Relaxed structures from a DFT study of Si on Y's site next to interstitial O in Y2O3 (Ia-3); on the Y site with 6 O at 2.25 to 2.33 Å

They can include metastable forms, forms that only their symmetry keeps from distorting, and reference structures, such as a clean host or a free molecule. Many lattices were held, and may come from another functional. Learned potentials proposed many of the starting structures, and made any amorphous part.

A supercell with the defect (97 O, 1 Si and 63 Y atoms, charge -1), relaxed in r2SCAN:
161
Lattice="0 -10.6089 -10.6089 -10.6089 10.6089 0 10.6089 0 -10.6089" pbc="T T T"
O 6.772 -6.673 -20.159
O 9.51 -9.092 -19.789
O 1.374 -1.036 -19.658
Y 7.611 -5.297 -18.56
Y -2.324 0.011 -18.553
Y 5.303 -2.637 -18.237
Y -0.016 2.677 -18.205
O 9.223 -6.319 -17.368
O 3.936 -4.261 -17.415
O 1.38 1.073 -17.416
O 6.35 -6.799 -17.279
O 1.037 -3.813 -17.288
O -1.013 -1.471 -17.298
O 6.794 -3.92 -16.953
O 3.818 -1.376 -16.977
O -1.5 1.384 -16.913
Y -2.577 -2.363 -15.951
Y 7.938 -7.627 -15.896
Y 0.021 -5.339 -15.887
Y 5.303 -5.307 -15.914
Y 2.655 -3 -15.927
Y 0.02 0.001 -15.92
Y 2.652 2.3 -15.916
O 3.813 -6.716 -14.869
O -1.448 -3.931 -14.868
O 9.123 -3.916 -14.853
O 1.527 -1.378 -14.878
O -3.923 1.33 -14.873
O 4.268 -3.822 -14.544
O -4.014 -1.58 -14.537
O 6.357 -1.503 -14.543
O 1.053 1.495 -14.532
O -1.043 3.817 -14.532
O 6.658 -6.385 -14.401
O 1.403 -4.262 -14.429
O -1.302 -1.025 -14.416
O 3.934 1.021 -14.424
O 3.65 -9.625 -14.239
Y 5.264 -7.968 -13.595
Y 0.021 -2.654 -13.607
Y -2.306 -5.3 -13.252
Y 2.998 -5.31 -13.255
Y -2.982 -0.027 -13.288
Y 2.314 -0.002 -13.265
Y 7.611 0 -13.251
Y -2.316 5.297 -13.261
Y -5.308 -2.676 -13.043
Y 0.028 -7.977 -12.878
Y 5.307 -2.656 -12.924
Y 0 2.647 -12.92
O -7.043 -0.79 -12.181
O 1.378 -6.276 -12.082
O -3.936 -4.261 -12.101
O 6.667 -4.269 -12.114
O 3.93 -1.044 -12.119
O -1.38 1.033 -12.11
O 1.375 4.257 -12.119
O 4.26 -6.804 -11.982
O -1.059 -3.776 -11.978
O 1.05 -1.489 -11.992
O -4.273 1.488 -12.012
O 6.336 1.49 -11.982
O 4.263 3.826 -11.983
O -1.09 6.743 -12.009
O 3.81 -3.93 -11.658
O -3.933 -1.371 -11.678
O 6.796 -1.385 -11.66
O 1.494 1.379 -11.65
O -1.492 3.907 -11.652
O -1.506 -6.659 -11.619
O 1.304 -9.068 -11.421
Y 0.003 -10.592 -10.618
Y 2.603 -7.59 -10.585
Y -5.314 -5.278 -10.611
Y -0.014 -5.28 -10.593
Y -2.685 -2.971 -10.617
Y -8.047 -2.295 -10.613
Y 2.654 -2.313 -10.621
Y 0 -0.004 -10.617
Y 5.308 -0.002 -10.614
Y -5.365 0.054 -10.629
Y -2.657 2.29 -10.625
Y 7.951 2.319 -10.597
Y 2.654 2.999 -10.61
Y -5.306 5.293 -10.615
Y 0.003 5.307 -10.623
Y -2.642 7.614 -10.614
O -1.506 -1.365 -9.573
O 3.814 1.388 -9.568
O -3.812 3.904 -9.586
O 1.502 6.666 -9.555
O 1.494 -3.903 -9.541
O -6.801 1.411 -9.547
O -1.558 9.227 -9.509
O -6.352 -1.471 -9.284
O 4.282 -1.514 -9.29
O -4.24 6.765 -9.254
O 1.021 -6.733 -9.177
O -4.267 -3.803 -9.231
O -3.948 1.014 -9.152
O -1.052 1.495 -9.234
O 1.039 3.802 -9.246
O -1.393 -4.225 -9.097
O 1.373 -1.035 -9.141
O 6.656 1.045 -9.1
O -6.671 4.297 -9.071
O 3.923 4.261 -9.116
O -1.367 6.334 -9.131
Y 0.013 -2.628 -8.272
Y -5.303 2.649 -8.308
Y 5.292 2.642 -8.271
Y -0.006 7.967 -8.31
Y -7.618 0.014 -7.964
Y -2.303 0.001 -7.95
Y 2.99 -0.001 -7.986
Y -2.964 5.269 -7.977
Y 2.309 5.31 -7.964
Y 2.302 -5.273 -7.924
Y -5.29 7.92 -7.668
Y 0.01 2.641 -7.617
O -3.919 -1.045 -6.805
O 1.378 1.009 -6.803
O -1.347 4.248 -6.795
O -6.659 6.344 -6.753
O -3.945 9.516 -6.796
O -1.019 -1.46 -6.657
O -6.336 1.496 -6.678
O -4.198 3.748 -6.705
O 1.08 -3.749 -6.632
O 4.269 1.439 -6.618
O 3.772 -1.433 -6.54
O 1.518 3.928 -6.387
O -3.78 6.635 -6.383
O -1.49 1.372 -6.347
O -9.118 3.955 -6.31
Y 0.019 -5.251 -5.277
Y -2.627 -2.303 -5.3
Y -5.297 -0.003 -5.308
Y 2.586 2.32 -5.297
Y -2.613 2.987 -5.274
Y -5.266 5.213 -5.34
Y -5.331 10.433 -5.3
Y 0.002 0.111 -5.208
Y -7.768 7.624 -5.233
O -3.804 1.365 -4.258
O -6.795 3.865 -4.263
O 0.817 1.818 -4.132
O -1.091 3.877 -3.892
O -6.233 6.554 -3.921
O -6.578 9.103 -3.934
O -1.36 -1.041 -3.801
O 1.615 -0.971 -3.77
O -3.922 4.229 -3.805
O -9.174 6.483 -3.783
Si -7.546 10.13 -3.121
Y -5.301 2.638 -2.994
Y 0.008 -2.595 -2.892
Y -7.592 5.283 -2.661
O -1.423 1.045 -1.485
O -6.802 6.756 -1.088
O -9.834 8.867 -1.089
